Relaxed point defects in RaHfN2 (P4/nmm)

Each is one defect in a periodic cell, named by the atoms that it adds and removes. Nearby atoms may have rearranged, and its site needn't be the most stable one. Unless it was free, the lattice is the bulk crystal's, which may come from another functional.

One N vacancy (Hf16N31Ra16), relaxed in r2SCAN:
63
Lattice="-8.3385 -8.3385 0 8.3385 -8.3385 0 0 8.3385 8.6268" pbc="T T T"
N -1.043 -11.464 0
N 3.128 -11.464 0
N -3.125 -9.382 0
N 5.21 -9.382 0
N -3.125 -5.211 0
N 5.21 -5.211 0
N -1.043 -3.129 0
N 3.128 -3.129 0
Hf -1.04 -13.553 0.697
Hf -5.214 -9.378 0.697
Hf -1.048 -9.386 0.702
Hf 3.132 -9.386 0.702
Hf -5.214 -5.214 0.697
Hf -1.048 -5.206 0.702
Hf 3.132 -5.206 0.702
Hf -1.04 -1.04 0.697
N -1.045 -9.383 2.675
N 3.129 -9.383 2.675
N -5.223 -5.223 2.676
N -1.045 -5.209 2.675
N 3.129 -5.209 2.675
N 7.308 -5.223 2.676
N -1.031 -1.031 2.676
N 3.116 -1.031 2.676
Ra 1.042 -11.462 2.994
Ra -3.123 -7.296 2.994
Ra 1.042 -7.296 3.039
Ra 5.208 -7.296 2.994
Ra -3.127 -3.127 2.969
Ra 1.042 -3.131 2.994
Ra 5.212 -3.127 2.969
Ra 1.042 1.042 2.963
Ra -1.031 -9.37 5.631
Ra -1.031 -5.223 5.631
Ra 3.116 -5.223 5.631
Ra -5.14 -5.14 5.607
Ra -1.114 -1.114 5.607
Ra 3.198 -1.114 5.607
Ra -5.223 -1.031 5.631
Ra -1.114 3.198 5.607
N -3.139 -7.296 5.95
N 1.042 -7.296 5.957
N -7.296 -3.139 5.95
N -3.127 -3.127 5.953
N 1.042 -3.115 5.95
N 5.212 -3.127 5.953
N -3.115 1.042 5.95
Hf 1.042 -7.296 7.929
Hf -3.127 -3.127 7.937
Hf 1.042 -3.124 7.926
Hf 5.212 -3.127 7.937
Hf -3.124 1.042 7.926
Hf 5.208 1.042 7.926
Hf 1.042 5.208 7.926
Hf 1.042 1.042 8.074
N -1.045 -7.296 8.621
N 1.042 -5.209 8.621
N -7.296 -1.045 8.621
N 1.042 -1.028 8.626
N -5.209 1.042 8.621
N -1.028 1.042 8.626
N 3.112 1.042 8.626
N 1.042 3.112 8.626
